Relaxed surfaces of InAl11O17 (P63/mmc)

Miller indices refer to the conventional cell with roughly a = 5.7 Å, c = 23.1 Å. A slab's termination, or an adsorbate's site, needn't be the most stable one. Unless it was free, the lattice is the bulk crystal's, which may come from another functional.

A (0001) slab (44 Al, 4 In and 68 O atoms), relaxed in r2SCAN:
116
Lattice="5.5971 0 0 0 9.6945 0 0 0 37.1951" pbc="T T F"
In 2.799 1.18 5.181
O 2.799 1.563 7.13
Al 2.799 1.564 8.818
Al 0 6.416 9.268
O 1.407 2.364 9.615
O 4.19 2.364 9.615
O 0 4.75 9.573
O 1.442 7.249 9.57
O 4.155 7.249 9.57
O 2.799 9.653 9.611
O 2.799 4.81 9.711
O 0 9.63 9.685
Al 0 1.575 10.409
Al 1.41 3.94 10.458
Al 4.187 3.94 10.458
Al 2.799 6.423 10.502
Al 1.426 8.878 10.459
Al 4.172 8.878 10.459
O 0 3.193 11.62
O 2.799 8.022 11.619
O 0 8.102 11.75
O 1.317 0.698 11.763
O 4.28 0.698 11.763
O 2.799 3.285 11.768
O 1.469 5.581 11.757
O 4.128 5.581 11.757
Al 2.799 1.561 12.295
Al 0 6.42 12.377
Al 2.799 4.802 12.882
Al 0 9.642 12.869
Al 0 3.18 13.435
Al 2.799 8.033 13.442
O 0 1.472 13.999
O 1.477 4.044 14.001
O 4.12 4.044 14.001
O 2.799 6.323 14.004
O 1.315 8.878 14.002
O 4.282 8.878 14.002
O 2.799 1.567 14.123
O 0 6.414 14.166
Al 1.404 0.763 15.278
Al 4.193 0.763 15.278
Al 2.799 3.175 15.279
Al 1.395 5.608 15.304
Al 4.203 5.608 15.304
Al 0 8.027 15.302
O 2.799 4.793 16.076
O 0 9.651 16.072
O 1.413 2.367 16.159
O 4.184 2.367 16.159
O 0 4.811 16.175
O 1.388 7.216 16.175
O 4.209 7.216 16.175
O 2.799 9.662 16.159
Al 0 3.178 16.886
Al 2.799 8.035 16.892
In 2.799 1.568 18.577
O 0 3.182 18.594
In 0 6.415 18.618
O 2.799 8.03 18.601
Al 0 3.188 20.303
Al 2.799 8.025 20.309
O 1.411 2.368 21.02
O 4.186 2.368 21.02
O 0 4.815 21.036
O 1.386 7.214 21.036
O 4.212 7.214 21.036
O 2.799 9.659 21.02
O 2.799 4.804 21.123
O 0 9.64 21.119
Al 1.404 0.761 21.891
Al 4.193 0.761 21.891
Al 2.799 3.18 21.893
Al 1.395 5.61 21.917
Al 4.202 5.61 21.917
Al 0 8.022 21.916
O 2.799 1.566 23.029
O 0 6.415 23.072
O 0 1.475 23.191
O 1.484 4.031 23.193
O 4.113 4.031 23.193
O 2.799 6.319 23.196
O 1.321 8.891 23.194
O 4.276 8.891 23.194
Al 0 3.185 23.753
Al 2.799 8.028 23.76
Al 2.799 4.794 24.326
Al 0 9.65 24.313
Al 2.799 1.573 24.818
Al 0 6.409 24.9
O 1.329 0.733 25.438
O 4.268 0.733 25.438
O 2.799 3.254 25.445
O 1.481 5.545 25.432
O 4.116 5.545 25.432
O 0 8.132 25.427
O 0 3.175 25.576
O 2.799 8.04 25.575
Al 0 1.575 26.693
Al 1.373 4.031 26.736
Al 4.224 4.031 26.736
Al 1.389 8.787 26.737
Al 4.208 8.787 26.737
Al 2.799 6.422 26.786
O 2.799 4.783 27.51
O 0 9.657 27.484
O 1.357 2.401 27.625
O 4.241 2.401 27.625
O 0 4.805 27.584
O 1.391 7.211 27.58
O 4.206 7.211 27.58
O 2.799 9.598 27.622
Al 2.799 1.568 27.927
Al 0 6.411 28.377
O 0 6.411 30.065
In 0 6.027 32.014

A (0001) slab (44 Al, 4 In and 68 O atoms), relaxed in r2SCAN with the first 68 atoms held:
116
Lattice="5.5971 0 0 0 9.6945 0 0 0 35.4865" pbc="T T F"
O 0 3.232 11.632
O 2.799 8.079 11.632
O 1.318 0.761 11.762
O 4.279 0.761 11.762
O 2.799 3.326 11.762
O 1.481 5.608 11.762
O 4.116 5.608 11.762
O 0 8.173 11.762
Al 2.799 1.616 12.319
Al 0 6.463 12.319
Al 0 0 12.884
Al 2.799 4.847 12.884
Al 0 3.232 13.449
Al 2.799 8.079 13.449
O 0 1.522 14.006
O 1.481 4.086 14.006
O 4.116 4.086 14.006
O 2.799 6.369 14.006
O 1.318 8.934 14.006
O 4.279 8.934 14.006
O 2.799 1.616 14.136
O 0 6.463 14.136
Al 1.404 0.811 15.29
Al 4.193 0.811 15.29
Al 2.799 3.226 15.29
Al 1.394 5.658 15.29
Al 4.203 5.658 15.29
Al 0 8.073 15.29
O 0 0 16.075
O 2.799 4.847 16.075
O 2.799 0.015 16.167
O 1.412 2.416 16.167
O 4.185 2.416 16.167
O 0 4.862 16.167
O 1.386 7.263 16.167
O 4.211 7.263 16.167
Al 0 3.232 16.889
Al 2.799 8.079 16.889
In 2.799 1.616 18.598
O 0 3.232 18.598
In 0 6.463 18.598
O 2.799 8.079 18.598
Al 0 3.232 20.306
Al 2.799 8.079 20.306
O 2.799 0.015 21.028
O 1.412 2.416 21.028
O 4.185 2.416 21.028
O 0 4.862 21.028
O 1.386 7.263 21.028
O 4.211 7.263 21.028
O 0 0 21.12
O 2.799 4.847 21.12
Al 1.404 0.811 21.905
Al 4.193 0.811 21.905
Al 2.799 3.226 21.905
Al 1.394 5.658 21.905
Al 4.203 5.658 21.905
Al 0 8.073 21.905
O 2.799 1.616 23.059
O 0 6.463 23.059
O 0 1.522 23.189
O 1.481 4.086 23.189
O 4.116 4.086 23.189
O 2.799 6.369 23.189
O 1.318 8.934 23.189
O 4.279 8.934 23.189
Al 0 3.232 23.746
Al 2.799 8.079 23.746
In 2.293 7.276 6.873
O 2.482 2.307 7.233
In 0.843 3.595 7.263
O 0.619 5.957 7.289
Al 2.766 1.701 8.831
Al 0.068 6.386 8.897
O 2.803 0.025 9.544
O 4.224 7.248 9.543
O 4.196 2.419 9.614
O 5.594 4.794 9.647
O 1.444 7.296 9.588
O 0.011 0.004 9.679
O 1.359 2.45 9.659
O 2.779 4.843 9.699
Al 1.426 8.913 10.449
Al 4.193 8.887 10.402
Al 5.572 1.619 10.472
Al 1.388 4.03 10.543
Al 4.187 4.008 10.464
Al 2.828 6.474 10.467
Al 0 0 24.308
Al 2.799 4.847 24.308
Al 2.799 1.616 24.859
Al 0 6.463 24.859
O 1.321 0.763 25.438
O 4.276 0.763 25.438
O 2.799 3.322 25.438
O 1.477 5.61 25.438
O 4.12 5.61 25.438
O 0 8.169 25.438
O 0 3.232 25.573
O 2.799 8.079 25.573
Al 0 1.62 26.724
Al 1.395 4.037 26.724
Al 4.202 4.037 26.724
Al 2.799 6.467 26.724
Al 1.403 8.884 26.724
Al 4.194 8.884 26.724
O 0 0 27.499
O 2.799 4.847 27.499
O 1.381 2.434 27.601
O 4.216 2.434 27.601
O 0 4.827 27.6
O 1.418 7.281 27.601
O 4.179 7.281 27.601
O 2.799 9.674 27.6
Al 2.799 1.616 28.173
Al 0 6.463 28.173
